Relaxed structures from a DFT study of the recoil ejection of H from the surface of α-quartz SiO2(10-10) with 7.6 vicinal silanols per nm²

They can include metastable forms, forms that only their symmetry keeps from distorting, and reference structures, such as a clean host or a free molecule. Many lattices were held, and may come from another functional. Learned potentials proposed many of the starting structures, and made any amorphous part.

A slab (20 H, 70 O and 30 Si atoms), relaxed in r2SCAN with the first 50 atoms held:
120
Lattice="11.1211 0 0 0.9374 11.7659 0 0 0 23" pbc="T T F"
O 2.27 1.44 2
O 9.13 3.794 2
O 4.869 6.147 2
O 11.729 8.5 2
O 7.468 10.853 2
H 9.507 0.821 2.15
H 1.326 1.627 2.058
H 5.245 3.174 2.15
H 8.186 3.98 2.058
H 0.985 5.527 2.15
H 3.925 6.333 2.058
H 7.845 7.88 2.15
H 10.785 8.686 2.058
H 3.584 10.234 2.15
H 6.524 11.04 2.058
O 10.154 1.363 2.607
O 5.893 3.716 2.607
O 1.633 6.069 2.607
O 8.493 8.422 2.607
O 4.232 10.776 2.607
Si 2.844 0.477 3.166
Si 9.704 2.83 3.166
Si 5.443 5.183 3.166
Si 1.182 7.536 3.166
Si 8.042 9.889 3.166
O 4.239 1.069 3.729
O 11.099 3.422 3.729
O 6.838 5.776 3.729
O 2.577 8.129 3.729
O 9.437 10.482 3.729
O 1.736 0.404 4.334
O 8.596 2.757 4.334
O 4.335 5.111 4.334
O 11.195 7.464 4.334
O 6.935 9.817 4.334
O 6.589 1.14 4.897
O 2.328 3.493 4.897
O 9.188 5.846 4.897
O 4.928 8.199 4.897
O 11.788 10.553 4.897
Si 5.005 1.33 5.123
Si 0.744 3.684 5.123
Si 7.604 6.037 5.123
Si 3.343 8.39 5.123
Si 10.203 10.743 5.123
Si 8.002 1.723 5.425
Si 3.741 4.076 5.425
Si 10.601 6.429 5.425
Si 6.34 8.782 5.425
Si 2.079 11.135 5.425
O 9.004 0.483 5.648
O 4.744 2.837 5.647
O 0.48 5.189 5.649
O 7.344 7.544 5.647
O 3.079 9.895 5.649
O 4.462 0.29 6.235
O 11.328 2.643 6.236
O 7.06 4.998 6.236
O 2.805 7.349 6.236
O 9.664 9.704 6.238
O 0.943 0.162 6.816
O 7.806 2.516 6.815
O 3.531 4.865 6.816
O 10.41 7.224 6.816
O 6.135 9.573 6.815
Si 0.603 1.624 7.421
Si 7.463 3.977 7.418
Si 3.196 6.327 7.421
Si 10.066 8.684 7.421
Si 5.797 11.035 7.418
O 1.915 2.189 8.189
O 8.776 4.545 8.18
O 4.507 6.889 8.188
O 11.379 9.253 8.185
O 7.109 11.599 8.181
O 10.467 1.49 8.426
O 6.208 3.836 8.424
O 1.943 6.194 8.43
O 8.81 8.545 8.428
O 4.545 10.898 8.428
O 4.261 2.326 9.438
O 11.121 4.668 9.428
O 6.859 7.017 9.415
O 2.601 9.385 9.438
O 9.459 11.723 9.414
Si 6.935 0.189 9.559
Si 2.672 2.551 9.569
Si 9.534 4.901 9.562
Si 5.272 7.248 9.563
Si 1.013 9.614 9.566
Si 9.975 0.622 9.706
Si 5.726 2.972 9.711
Si 1.456 5.329 9.714
Si 8.315 7.676 9.706
Si 4.063 10.034 9.714
O 6.735 1.739 9.94
O 9.335 6.451 9.944
O 5.072 8.799 9.943
O 11.933 11.164 9.947
O 2.472 4.1 9.95
O 2.125 1.59 10.776
O 8.981 3.943 10.768
O 4.731 6.291 10.775
O 11.585 8.655 10.774
O 7.327 10.998 10.769
O 10.089 1.518 11.044
H 1.189 1.637 11.04
O 5.88 3.872 11.045
H 8.046 3.999 11.038
O 1.583 6.227 11.05
H 3.798 6.34 11.047
O 8.428 8.57 11.044
H 10.651 8.704 11.041
H 8.006 9.458 11.05
O 4.208 10.934 11.048
H 6.395 11.052 11.045
H 2.837 0.051 11.061
H 9.664 2.405 11.05
H 5.443 4.753 11.061
H 1.159 7.114 11.058
